Relaxed structures from a DFT study of these cases:
- the reaction N-H* + Ru(EtCp)2 → N-Ru(EtCp)* + EtCpH (Ru(EtCp)2 = bis(ethylcyclopentadienyl)ruthenium) at a full inhibitor layer of acetic acid (bound by AcOH + NH2* → C2H3O2* + NH3; 4.3 per nm²), less one molecule per cell, on amorphous Si3N4 with 4.3 NH2 and 4.3 NH per nm²
- bis(ethylcyclopentadienyl)ruthenium adsorbed on a full inhibitor layer of acetic acid (bound by AcOH + NH2* → C2H3O2* + NH3; 4.3 per nm²), less one molecule per cell, on amorphous Si3N4 with 4.3 NH2 and 4.3 NH per nm²
- the reaction [C2H3O2]* + Ru(EtCp)2 → EtCp* + [C2H3O2]Ru(EtCp) (Ru(EtCp)2 = bis(ethylcyclopentadienyl)ruthenium) at a full inhibitor layer of acetic acid (bound by AcOH + NH2* → C2H3O2* + NH3; 4.3 per nm²), less one molecule per cell, on amorphous Si3N4 with 4.3 NH2 and 4.3 NH per nm²
- the reaction N-H* + Ru(EtCp)2 → N-Ru(EtCp)* + EtCpH (Ru(EtCp)2 = bis(ethylcyclopentadienyl)ruthenium) at a full inhibitor layer of acetic acid (bound by AcOH + NH2* → C2H3O2* + NH3; 4.3 per nm²) on amorphous Si3N4 with 4.3 NH2 and 4.3 NH per nm²
- bis(ethylcyclopentadienyl)ruthenium adsorbed on a full inhibitor layer of acetic acid (bound by AcOH + NH2* → C2H3O2* + NH3; 4.3 per nm²) on amorphous Si3N4 with 4.3 NH2 and 4.3 NH per nm²
- the reaction [C2H3O2]* + Ru(EtCp)2 → EtCp* + [C2H3O2]Ru(EtCp) (Ru(EtCp)2 = bis(ethylcyclopentadienyl)ruthenium) at a full inhibitor layer of acetic acid (bound by AcOH + NH2* → C2H3O2* + NH3; 4.3 per nm²) on amorphous Si3N4 with 4.3 NH2 and 4.3 NH per nm²

They can include metastable forms and reference structures, such as a clean host or a free molecule. Learned potentials proposed many of the starting structures, and made any amorphous part.

A slab (C22H50N42O8RuSi31), relaxed in r2SCAN+rVV10 with the first 39 atoms held:
154
Lattice="10.7284 0 0 0.5929 10.8538 0 0 0 30" pbc="T T F"
H 2.188 4.547 6
H 5.754 2.33 6.18
H 10.494 4.261 6.169
H 3.997 7.335 6.398
H 6.981 8.052 6.417
H 3.483 2.948 6.589
H 6.258 10.457 6.727
H 5.228 4.859 6.786
Si 1.007 4.577 6.898
H 1.956 8.568 7.009
H 10.335 1.802 7.178
N 3.734 6.919 7.282
Si 5.192 1.868 7.478
N 3.711 2.662 7.536
N 8.811 6.255 7.483
H 2.967 10.382 7.474
N 5.474 0.144 7.553
H 8.732 0.884 7.606
H 11.187 8.916 7.608
N 0.959 6.191 7.706
Si 7.428 7.49 7.714
N 8.138 0.096 7.828
Si 4.791 5.75 7.882
Si 2.231 7.385 7.867
N 10.335 8.554 8.019
N 1.193 3.546 8.275
Si 10.277 6.88 8.401
N 3.258 10.443 8.433
Si 10.619 2.415 8.501
N 6.178 6.616 8.522
Si 6.697 0.455 8.707
N 6.376 2.136 8.839
Si 2.889 3.427 8.774
Si 9.291 9.658 8.783
Si 8.696 4.95 8.914
N 7.897 8.588 8.904
N 9.094 3.269 8.985
N 3.942 4.813 9.137
N 2.371 7.853 9.543
Si 2.259 0.797 9.616
N 0.538 1.143 9.572
Si 3.478 9.263 9.638
Si 7.494 3.032 9.831
N 9.801 5.959 9.779
N 7.271 4.74 9.885
N 3.084 2.264 9.994
N 4.977 8.646 10.032
Si 6.636 8.919 10.033
Si 6.421 6.199 10.214
N 7.105 10.53 10.343
N 9.647 10.515 10.317
Si 3.933 5.089 10.83
N 3.407 10.562 10.812
Si 10.522 0.266 10.91
Si 1.965 7.072 11.109
N 7.037 7.591 11.081
N 5.009 6.29 11.235
N 2.308 5.343 11.29
Si 10.033 5.749 11.44
N 7.765 2.456 11.453
Si 8.429 10.319 11.51
Si 3.657 2.452 11.616
N 4.653 3.794 11.645
Si 4.702 7.941 11.64
N 0.949 9.685 11.641
N 11.104 7.056 11.734
N 10.527 4.108 11.786
N 3.033 7.996 12.149
N 4.734 1.256 12.195
N 10.467 1.367 12.282
Si 9.417 2.792 12.292
Si 1.439 4.229 12.319
Si 4.356 10.705 12.267
Si 10.631 8.556 12.443
N 8.948 8.848 12.376
Si 6.439 1.721 12.474
N 8.711 6.003 12.484
Si 7.928 7.485 12.504
N 2.214 2.695 12.559
H 4.891 4.103 12.585
N 5.265 9.283 12.619
N 7.389 0.378 12.89
Si 2.128 9.352 12.868
Si 1.267 1.398 13.217
H 8.59 5.301 13.212
N 2.915 10.84 13.319
H 5.502 9.131 13.591
H 7.772 10.67 13.705
O 6.277 2.766 13.794
N 9.027 3.349 13.864
O 1.27 4.882 13.874
O 6.924 7.479 13.852
N 0.861 8.755 13.881
H 9.796 3.738 14.396
O 3.449 5.002 14.403
H 8.379 2.872 14.468
H 9.33 0.507 14.574
H 0.953 8.07 14.617
O 0.895 1.896 14.749
C 2.282 5.058 14.737
C 5.953 2.277 15.011
C 7.344 7.137 15.097
O 5.749 1.099 15.205
O 8.513 7.041 15.38
C 9.825 0.484 15.548
H 5.398 6.373 15.522
H 11.035 10.438 15.549
C 10.685 1.688 15.707
H 5.039 3.983 15.846
H 4.755 10.131 15.757
H 3.322 7.82 15.902
C 5.91 3.353 16.045
H 6.794 3.988 15.955
C 6.192 6.928 16.023
C 1.793 5.293 16.128
H 0.992 6.035 16.133
H 5.778 7.899 16.315
H 9.093 0.445 16.351
H 2.818 2.066 16.449
C 3.113 8.74 16.43
C 3.872 9.949 16.352
H 1.348 4.36 16.491
O 10.607 2.477 16.617
H 2.61 5.597 16.779
H 6.522 6.417 16.924
H 5.848 2.923 17.04
C 2.656 0.083 17.18
C 3.119 1.496 17.339
H 4.211 1.487 17.335
C 2.017 8.971 17.319
H 6.168 0.179 17.597
H 1.254 8.257 17.592
C 2.103 10.322 17.78
Ru 3.88 9.235 18.411
C 6.715 0.237 18.541
H 1.513 2.327 18.538
H 6.681 8.337 18.497
H 1.414 10.803 18.457
H 7.277 1.173 18.556
C 2.594 2.191 18.588
H 8.036 10.277 18.56
H 3.046 3.179 18.699
C 5.822 8.526 19.12
H 4.776 6.543 19.156
H 2.825 1.606 19.482
C 4.817 7.574 19.472
C 5.767 0.157 19.733
H 5.108 1.03 19.746
C 5.523 9.769 19.762
C 3.888 8.221 20.341
C 4.321 9.571 20.516
H 6.349 0.205 20.662
H 3.017 7.769 20.79
H 3.833 10.318 21.124

A slab (C22H50N42O8RuSi31), relaxed in r2SCAN+rVV10 with the first 39 atoms held:
154
Lattice="10.7284 0 0 0.5929 10.8538 0 0 0 30" pbc="T T F"
H 2.188 4.547 6
H 5.754 2.33 6.18
H 10.494 4.261 6.169
H 3.997 7.335 6.398
H 6.981 8.052 6.417
H 3.483 2.948 6.589
H 6.258 10.457 6.727
H 5.228 4.859 6.786
Si 1.007 4.577 6.898
H 1.956 8.568 7.009
H 10.335 1.802 7.178
N 3.734 6.919 7.282
Si 5.192 1.868 7.478
N 3.711 2.662 7.536
N 8.811 6.255 7.483
H 2.967 10.382 7.474
N 5.474 0.144 7.553
H 8.732 0.884 7.606
H 11.187 8.916 7.608
N 0.959 6.191 7.706
Si 7.428 7.49 7.714
N 8.138 0.096 7.828
Si 4.791 5.75 7.882
Si 2.231 7.385 7.867
N 10.335 8.554 8.019
N 1.193 3.546 8.275
Si 10.277 6.88 8.401
N 3.258 10.443 8.433
Si 10.619 2.415 8.501
N 6.178 6.616 8.522
Si 6.697 0.455 8.707
N 6.376 2.136 8.839
Si 2.889 3.427 8.774
Si 9.291 9.658 8.783
Si 8.696 4.95 8.914
N 7.897 8.588 8.904
N 9.094 3.269 8.985
N 3.942 4.813 9.137
N 2.371 7.853 9.543
Si 2.257 0.795 9.617
N 0.537 1.147 9.575
Si 3.476 9.263 9.638
Si 7.489 3.032 9.842
N 9.802 5.958 9.783
N 7.274 4.742 9.892
N 3.089 2.259 9.985
N 4.974 8.643 10.022
Si 6.632 8.92 10.03
Si 6.42 6.2 10.212
N 7.107 10.528 10.338
N 9.647 10.519 10.315
Si 3.938 5.087 10.831
N 3.401 10.56 10.815
Si 10.518 0.276 10.915
Si 1.969 7.067 11.104
N 7.038 7.591 11.076
N 5.011 6.291 11.24
N 2.308 5.34 11.274
Si 10.039 5.746 11.446
N 7.749 2.464 11.474
Si 8.43 10.309 11.503
Si 3.67 2.45 11.601
N 4.668 3.791 11.633
Si 4.702 7.946 11.634
N 0.948 9.688 11.63
N 11.111 7.053 11.737
N 10.53 4.106 11.797
N 3.033 7.998 12.142
N 4.738 1.25 12.173
N 10.467 1.373 12.292
Si 9.404 2.793 12.314
Si 1.446 4.229 12.311
Si 4.355 10.708 12.268
Si 10.637 8.556 12.433
N 8.954 8.837 12.37
Si 6.437 1.696 12.493
N 2.223 2.694 12.537
N 8.738 6.022 12.513
Si 7.924 7.484 12.503
H 4.9 4.098 12.577
N 5.258 9.287 12.609
N 7.389 0.351 12.883
Si 2.131 9.36 12.85
Si 1.273 1.412 13.213
H 8.496 5.311 13.197
N 2.913 10.841 13.327
H 5.617 9.181 13.547
H 7.792 10.653 13.707
O 6.222 2.652 13.874
N 8.978 3.267 13.889
O 1.331 4.857 13.886
O 6.967 7.582 13.874
N 0.868 8.77 13.875
H 8.035 3.347 14.231
O 3.546 5.052 14.179
H 9.641 3.796 14.436
O 0.942 1.948 14.744
C 2.43 4.976 14.653
H 0.946 8.126 14.651
H 9.16 0.941 14.786
O 7.004 5.514 14.773
C 6.583 6.643 14.773
C 5.732 2.06 14.997
O 5.569 0.863 15.075
H 10.07 6.473 15.13
H 4.618 7.278 15.167
H 9.309 9.065 15.221
H 10.91 10.525 15.151
C 9.85 0.577 15.549
H 4.874 3.872 15.68
C 5.559 7.185 15.718
C 0.151 1.618 15.796
C 9.574 6.968 15.956
C 9.159 8.335 15.999
C 5.452 3.04 16.083
C 2.124 4.971 16.109
H 5.849 8.173 16.078
H 1.331 5.685 16.342
H 6.396 3.466 16.432
H 1.75 3.977 16.379
H 9.325 0.348 16.473
H 5.416 6.499 16.549
H 3.019 5.201 16.683
H 2.6 7.72 16.686
O 0.326 2.183 16.848
H 4.936 2.544 16.901
H 10.154 4.467 16.911
H 8.418 4.354 17.035
H 1.653 10.209 17.058
C 9.159 6.324 17.165
C 8.49 8.549 17.241
C 9.296 4.865 17.455
C 2.005 8.05 17.524
Ru 10.55 7.964 17.639
H 8.047 9.479 17.569
C 1.504 9.371 17.721
C 8.494 7.312 17.96
C 1.616 7.262 18.652
H 10.092 0.497 18.786
H 1.849 6.22 18.816
C 9.43 4.515 18.93
H 8.068 7.151 18.939
C 0.802 9.417 18.966
H 9.591 3.444 19.052
H 10.277 5.045 19.37
H 8.535 4.792 19.493
C 0.876 8.105 19.537
C 10.931 10.642 19.582
H 8.933 9.868 19.88
H 0.383 0.282 20.184
H 0.445 7.799 20.478
C 9.712 10.372 20.454
H 8.711 0.45 20.849
H 9.961 9.735 21.305

A slab (C8H32N42O8Si31), relaxed in r2SCAN+rVV10 with the first 39 atoms held:
121
Lattice="10.7284 0 0 0.5929 10.8538 0 0 0 25" pbc="T T F"
H 2.188 4.547 6
H 5.754 2.33 6.18
H 10.494 4.261 6.169
H 3.997 7.335 6.398
H 6.981 8.052 6.418
H 3.483 2.948 6.589
H 6.258 10.457 6.727
H 5.228 4.859 6.786
Si 1.007 4.577 6.898
H 1.956 8.568 7.009
H 10.335 1.802 7.179
N 3.734 6.919 7.282
Si 5.192 1.868 7.478
N 3.711 2.662 7.536
N 8.811 6.255 7.483
H 2.967 10.382 7.474
N 5.474 0.144 7.553
H 8.732 0.884 7.606
H 11.187 8.916 7.608
N 0.959 6.191 7.706
Si 7.428 7.49 7.714
N 8.138 0.096 7.828
Si 4.791 5.75 7.882
Si 2.231 7.385 7.867
N 10.335 8.554 8.019
N 1.193 3.546 8.275
Si 10.277 6.88 8.401
N 3.258 10.443 8.433
Si 10.619 2.415 8.501
N 6.178 6.616 8.522
Si 6.697 0.455 8.707
N 6.376 2.136 8.839
Si 2.889 3.427 8.774
Si 9.291 9.658 8.783
Si 8.696 4.95 8.914
N 7.897 8.588 8.904
N 9.094 3.269 8.985
N 3.942 4.813 9.137
N 2.371 7.853 9.543
Si 2.267 0.799 9.617
N 0.548 1.148 9.566
Si 3.478 9.264 9.638
Si 7.487 3.031 9.842
N 9.794 5.966 9.785
N 7.274 4.744 9.895
N 3.089 2.27 9.998
N 4.977 8.638 10.011
Si 6.633 8.926 10.029
Si 6.421 6.201 10.215
N 7.116 10.532 10.337
N 9.662 10.532 10.298
Si 3.941 5.083 10.827
N 3.419 10.564 10.812
Si 10.534 0.273 10.903
Si 1.979 7.073 11.108
N 7.01 7.602 11.101
N 5.009 6.286 11.243
N 2.327 5.341 11.314
Si 10.039 5.749 11.448
N 7.742 2.457 11.471
Si 8.453 10.31 11.486
Si 3.674 2.451 11.616
N 4.676 3.788 11.627
Si 4.722 7.95 11.628
N 0.969 9.687 11.618
N 0.394 7.05 11.73
N 10.523 4.097 11.767
N 3.047 8.001 12.146
N 4.741 1.249 12.183
N 10.478 1.372 12.275
Si 9.406 2.784 12.297
Si 1.426 4.228 12.319
N 8.983 8.835 12.308
Si 4.356 10.708 12.276
Si 10.656 8.559 12.423
Si 6.446 1.671 12.498
H 5.058 4.077 12.522
N 8.739 6.027 12.521
Si 7.953 7.501 12.497
N 2.226 2.709 12.56
N 5.25 9.287 12.616
N 7.407 0.332 12.87
Si 2.129 9.361 12.865
Si 1.276 1.403 13.202
H 8.528 5.282 13.188
N 2.914 10.845 13.322
H 5.775 9.245 13.476
H 7.902 10.66 13.725
N 8.963 3.357 13.838
O 1.21 4.9 13.849
H 3.851 5.842 13.781
O 6.246 2.599 13.903
O 7.128 7.747 13.942
N 0.859 8.77 13.875
H 8.136 3.056 14.323
H 3.675 4.195 14.417
H 9.717 3.588 14.467
C 3.477 5.248 14.619
O 6.615 5.662 14.604
H 0.954 8.067 14.598
O 0.722 1.838 14.721
C 2.009 5.49 14.759
C 6.605 6.852 14.805
C 5.865 1.961 15.047
O 5.644 0.773 15.08
H 3.988 5.554 15.526
O 1.516 6.166 15.631
C 1.514 2.268 15.725
O 2.718 2.292 15.652
H 5.096 8.062 15.67
H 6.076 3.887 15.977
C 5.998 7.532 15.992
C 5.802 2.868 16.233
H 6.678 8.284 16.39
H 4.786 2.827 16.627
H 0.369 3.767 16.671
H 5.733 6.806 16.755
C 0.718 2.755 16.896
H 6.469 2.469 16.999
H 10.574 2.126 17.065
H 1.347 2.798 17.781

A slab (C8H32N42O8Si31), relaxed in r2SCAN+rVV10 with the first 39 atoms held:
121
Lattice="10.7284 0 0 0.5929 10.8538 0 0 0 25" pbc="T T F"
H 2.188 4.547 6
H 5.754 2.33 6.18
H 10.494 4.261 6.169
H 3.997 7.335 6.398
H 6.981 8.052 6.418
H 3.483 2.948 6.589
H 6.258 10.457 6.727
H 5.228 4.859 6.786
Si 1.007 4.577 6.898
H 1.956 8.568 7.009
H 10.335 1.802 7.179
N 3.734 6.919 7.282
Si 5.192 1.868 7.478
N 3.711 2.662 7.536
N 8.811 6.255 7.483
H 2.967 10.382 7.474
N 5.474 0.144 7.553
H 8.732 0.884 7.606
H 11.187 8.916 7.608
N 0.959 6.191 7.706
Si 7.428 7.49 7.714
N 8.138 0.096 7.828
Si 4.791 5.75 7.882
Si 2.231 7.385 7.867
N 10.335 8.554 8.019
N 1.193 3.546 8.275
Si 10.277 6.88 8.401
N 3.258 10.443 8.433
Si 10.619 2.415 8.501
N 6.178 6.616 8.522
Si 6.697 0.455 8.707
N 6.376 2.136 8.839
Si 2.889 3.427 8.774
Si 9.291 9.658 8.783
Si 8.696 4.95 8.914
N 7.897 8.588 8.904
N 9.094 3.269 8.985
N 3.942 4.813 9.137
N 2.371 7.853 9.543
Si 2.269 0.8 9.618
N 0.55 1.148 9.567
Si 3.478 9.264 9.638
Si 7.488 3.031 9.841
N 9.793 5.968 9.783
N 7.275 4.743 9.896
N 3.091 2.271 10
N 4.978 8.641 10.009
Si 6.632 8.927 10.029
Si 6.418 6.2 10.214
N 7.116 10.532 10.338
N 9.663 10.532 10.296
Si 3.939 5.081 10.828
N 3.419 10.563 10.813
Si 10.535 0.271 10.902
Si 1.98 7.072 11.107
N 7.003 7.603 11.105
N 5.004 6.287 11.233
N 2.324 5.339 11.317
Si 10.039 5.749 11.444
N 7.744 2.451 11.466
Si 8.453 10.312 11.485
Si 3.673 2.452 11.622
N 4.674 3.791 11.636
Si 4.726 7.948 11.626
N 0.969 9.686 11.619
N 10.516 4.092 11.749
N 0.396 7.048 11.729
N 3.05 8.002 12.142
N 4.74 1.249 12.189
N 10.477 1.369 12.274
Si 9.406 2.782 12.288
Si 1.416 4.223 12.314
N 8.985 8.834 12.303
Si 4.357 10.706 12.278
Si 10.657 8.557 12.421
Si 6.447 1.673 12.499
H 5.059 4.09 12.528
N 8.746 6.031 12.522
Si 7.955 7.502 12.495
N 2.221 2.707 12.559
N 5.25 9.284 12.621
N 7.406 0.332 12.871
Si 2.132 9.359 12.863
Si 1.273 1.4 13.203
H 8.503 5.266 13.155
N 2.917 10.844 13.323
H 5.795 9.248 13.469
H 7.908 10.663 13.729
N 8.973 3.37 13.829
O 1.157 4.871 13.846
H 3.688 5.993 13.802
O 6.255 2.611 13.894
N 0.862 8.769 13.874
O 7.161 7.747 13.961
H 8.21 2.991 14.363
H 9.741 3.664 14.417
H 3.679 4.332 14.421
O 6.422 5.671 14.386
C 3.385 5.359 14.64
H 0.948 8.078 14.609
O 0.719 1.809 14.729
C 6.584 6.813 14.743
C 1.904 5.45 14.806
C 5.879 1.993 15.049
O 5.68 0.802 15.109
H 3.877 5.699 15.545
O 2.701 2.351 15.641
C 1.5 2.259 15.731
O 1.354 6 15.73
H 5.399 8.142 15.902
H 6.206 3.902 15.975
C 6.171 7.384 16.063
C 5.776 2.931 16.206
H 4.714 3.043 16.437
H 7.017 7.893 16.526
H 0.292 3.669 16.731
H 5.79 6.603 16.715
C 0.698 2.671 16.925
H 10.594 1.99 17.09
H 6.251 2.471 17.073
H 1.339 2.729 17.801

A slab (C22H50N42O8RuSi31), relaxed in r2SCAN+rVV10 with the first 39 atoms held:
154
Lattice="10.7284 0 0 0.5929 10.8538 0 0 0 30" pbc="T T F"
H 2.188 4.547 6
H 5.754 2.33 6.18
H 10.494 4.261 6.169
H 3.997 7.335 6.398
H 6.981 8.052 6.417
H 3.483 2.948 6.589
H 6.258 10.457 6.727
H 5.228 4.859 6.786
Si 1.007 4.577 6.898
H 1.956 8.568 7.009
H 10.335 1.802 7.178
N 3.734 6.919 7.282
Si 5.192 1.868 7.478
N 3.711 2.662 7.536
N 8.811 6.255 7.483
H 2.967 10.382 7.474
N 5.474 0.144 7.553
H 8.732 0.884 7.606
H 11.187 8.916 7.608
N 0.959 6.191 7.706
Si 7.428 7.49 7.714
N 8.138 0.096 7.828
Si 4.791 5.75 7.882
Si 2.231 7.385 7.867
N 10.335 8.554 8.019
N 1.193 3.546 8.275
Si 10.277 6.88 8.401
N 3.258 10.443 8.433
Si 10.619 2.415 8.501
N 6.178 6.616 8.522
Si 6.697 0.455 8.707
N 6.376 2.136 8.839
Si 2.889 3.427 8.774
Si 9.291 9.658 8.783
Si 8.696 4.95 8.914
N 7.897 8.588 8.904
N 9.094 3.269 8.985
N 3.942 4.813 9.137
N 2.371 7.853 9.543
Si 2.265 0.798 9.614
N 0.547 1.143 9.563
Si 3.478 9.261 9.634
Si 7.487 3.033 9.84
N 9.794 5.974 9.791
N 7.274 4.744 9.895
N 3.085 2.27 9.996
N 4.978 8.639 10.012
Si 6.633 8.926 10.029
Si 6.42 6.203 10.214
N 7.117 10.531 10.339
N 9.661 10.524 10.298
Si 3.934 5.09 10.826
N 3.421 10.562 10.803
Si 10.537 0.257 10.899
Si 1.969 7.082 11.12
N 7.014 7.603 11.099
N 5.006 6.29 11.235
N 2.317 5.344 11.313
N 7.743 2.46 11.469
Si 10.032 5.764 11.457
Si 8.457 10.301 11.489
Si 3.675 2.454 11.61
N 4.672 3.795 11.625
Si 4.718 7.949 11.63
N 0.967 9.67 11.618
N 10.509 4.105 11.764
N 0.393 7.052 11.775
N 3.048 8.004 12.148
N 4.748 1.253 12.167
N 10.478 1.37 12.261
Si 9.407 2.78 12.289
Si 1.416 4.222 12.307
N 8.985 8.834 12.337
Si 4.364 10.71 12.258
Si 6.449 1.671 12.489
H 5.072 4.094 12.509
N 8.726 6.026 12.529
Si 7.943 7.504 12.502
Si 10.666 8.563 12.498
N 2.225 2.706 12.557
N 5.254 9.289 12.616
N 7.414 0.337 12.867
Si 2.132 9.369 12.87
Si 1.272 1.397 13.19
H 8.49 5.256 13.157
N 2.333 0.007 13.292
H 5.76 9.247 13.487
H 7.896 10.656 13.716
N 8.98 3.343 13.847
H 3.678 5.638 13.841
O 6.248 2.58 13.91
O 1.209 4.803 13.875
N 0.899 8.795 13.937
O 7.131 7.75 13.961
H 8.253 2.899 14.384
H 9.769 3.587 14.432
H 3.858 3.959 14.37
O 6.318 5.707 14.397
O 0.699 1.76 14.72
C 3.486 4.945 14.66
C 6.574 6.828 14.771
C 2.031 4.804 14.939
H 9.374 8.381 14.925
O 5.553 0.753 15.034
C 5.813 1.935 15.025
H 3.618 7.543 15.062
H 10.417 5.766 15.353
H 8.704 6.003 15.424
H 3.515 10.219 15.463
H 4.016 5.249 15.557
H 9.959 10.795 15.589
C 9.821 7.842 15.748
H 8.26 10.318 15.749
O 2.647 1.841 15.84
C 1.442 1.886 15.841
C 9.649 6.343 15.867
C 3.202 8.044 15.924
Ru 1.151 8.567 15.923
H 6.084 3.827 16.01
O 1.569 4.672 16.048
H 5.971 8.378 16.125
C 3.133 9.446 16.111
C 5.726 2.823 16.225
C 6.354 7.357 16.152
C 9.125 10.703 16.291
H 4.682 2.843 16.544
H 8.274 0.85 16.643
H 5.674 6.711 16.703
H 7.319 7.38 16.667
H 10.643 2.933 16.868
C 0.576 2.086 17.046
H 6.298 2.365 17.033
C 9.907 8.4 17.046
C 2.573 7.395 17.053
H 10.686 1.201 17.194
H 2.475 6.331 17.201
C 9.666 6.112 17.342
C 2.414 9.661 17.336
C 9.455 9.781 17.458
H 9.616 5.131 17.799
H 2.213 10.624 17.78
H 1.194 2.281 17.919
C 9.807 7.275 17.995
C 2.17 8.409 17.966
H 8.556 9.664 18.079
H 10.204 10.239 18.116
H 9.819 7.391 19.071
H 1.162 6.134 19.251
C 1.718 8.231 19.383
H 0.719 8.652 19.526
H 2.799 6.413 19.841
C 1.774 6.789 19.872
H 2.379 8.843 20.006
H 1.42 6.715 20.901

A slab (C15H40N42O8RuSi31), relaxed in r2SCAN+rVV10 with the first 39 atoms held:
137
Lattice="10.7284 0 0 0.5929 10.8538 0 0 0 30" pbc="T T F"
H 2.188 4.547 6
H 5.754 2.33 6.18
H 10.494 4.261 6.169
H 3.997 7.335 6.398
H 6.981 8.052 6.417
H 3.483 2.948 6.589
H 6.258 10.457 6.727
H 5.228 4.859 6.786
Si 1.007 4.577 6.898
H 1.956 8.568 7.009
H 10.335 1.802 7.178
N 3.734 6.919 7.282
Si 5.192 1.868 7.478
N 3.711 2.662 7.536
N 8.811 6.255 7.483
H 2.967 10.382 7.474
N 5.474 0.144 7.553
H 8.732 0.884 7.606
H 11.187 8.916 7.608
N 0.959 6.191 7.706
Si 7.428 7.49 7.714
N 8.138 0.096 7.828
Si 4.791 5.75 7.882
Si 2.231 7.385 7.867
N 10.335 8.554 8.019
N 1.193 3.546 8.275
Si 10.277 6.88 8.401
N 3.258 10.443 8.433
Si 10.619 2.415 8.501
N 6.178 6.616 8.522
Si 6.697 0.455 8.707
N 6.376 2.136 8.839
Si 2.889 3.427 8.774
Si 9.291 9.658 8.783
Si 8.696 4.95 8.914
N 7.897 8.588 8.904
N 9.094 3.269 8.985
N 3.942 4.813 9.137
N 2.371 7.853 9.543
Si 2.268 0.799 9.615
N 0.55 1.144 9.563
Si 3.48 9.263 9.638
Si 7.487 3.032 9.839
N 9.791 5.973 9.783
N 7.274 4.743 9.896
N 3.085 2.274 10.002
N 4.98 8.645 10.028
Si 6.637 8.923 10.037
Si 6.419 6.202 10.216
N 7.125 10.53 10.34
N 9.676 10.513 10.302
Si 3.936 5.086 10.829
N 3.42 10.563 10.804
Si 10.546 0.264 10.907
Si 1.976 7.076 11.111
N 7.024 7.596 11.101
N 5.003 6.293 11.232
N 2.32 5.342 11.315
Si 10.032 5.754 11.442
N 7.743 2.451 11.464
Si 8.462 10.306 11.49
Si 3.674 2.456 11.62
N 4.673 3.796 11.636
Si 4.707 7.946 11.641
N 10.509 4.097 11.732
N 0.391 7.053 11.732
N 0.977 9.693 11.669
N 4.744 1.249 12.174
N 3.037 7.997 12.155
N 10.48 1.381 12.26
Si 9.408 2.786 12.279
Si 1.406 4.226 12.305
N 8.985 8.834 12.325
Si 4.355 10.706 12.264
Si 10.659 8.553 12.434
Si 6.449 1.666 12.489
H 5.065 4.102 12.522
N 8.738 6.022 12.523
Si 7.953 7.499 12.504
N 2.226 2.719 12.569
N 5.259 9.283 12.626
N 7.418 0.336 12.873
Si 2.136 9.336 12.939
Si 1.273 1.406 13.192
H 8.523 5.248 13.157
N 2.328 0.013 13.299
H 5.662 9.213 13.55
H 7.887 10.647 13.716
N 8.98 3.372 13.828
O 1.115 4.832 13.845
O 6.249 2.589 13.901
N 0.81 8.67 13.938
H 3.529 5.877 14.014
O 7.197 7.701 13.998
H 3.697 4.147 14.349
H 8.258 2.935 14.376
H 9.762 3.658 14.404
O 6.301 5.68 14.387
O 0.68 1.773 14.711
C 3.323 5.094 14.747
C 6.773 6.71 14.807
C 5.828 1.96 15.027
C 1.852 4.956 14.959
O 5.603 0.77 15.065
H 4.369 7.661 15.481
Ru 1.776 8.752 15.574
H 3.836 5.298 15.681
C 1.39 1.955 15.84
H 4.132 10.348 15.808
O 2.597 1.987 15.865
H 6.012 3.886 15.956
O 1.305 4.931 16.037
C 5.71 2.872 16.205
C 3.704 8.162 16.169
C 6.982 7.037 16.254
C 3.583 9.583 16.338
H 4.67 2.848 16.537
H 8.045 6.903 16.474
H 6.738 8.079 16.457
H 10.657 3.064 16.88
H 6.397 6.371 16.884
C 0.486 2.137 17.02
H 6.319 2.468 17.015
C 2.75 7.527 17.023
H 10.501 1.313 17.069
H 2.543 6.471 17.092
H 10.419 7.146 17.314
C 2.56 9.814 17.299
H 2.217 10.777 17.636
C 2.026 8.556 17.708
H 1.069 2.209 17.935
C 10.769 7.125 18.348
H 0.616 6.207 18.47
C 0.883 8.361 18.65
H 10.986 9.259 18.622
H 9.905 7.077 19.013
H 1.282 8.298 19.67
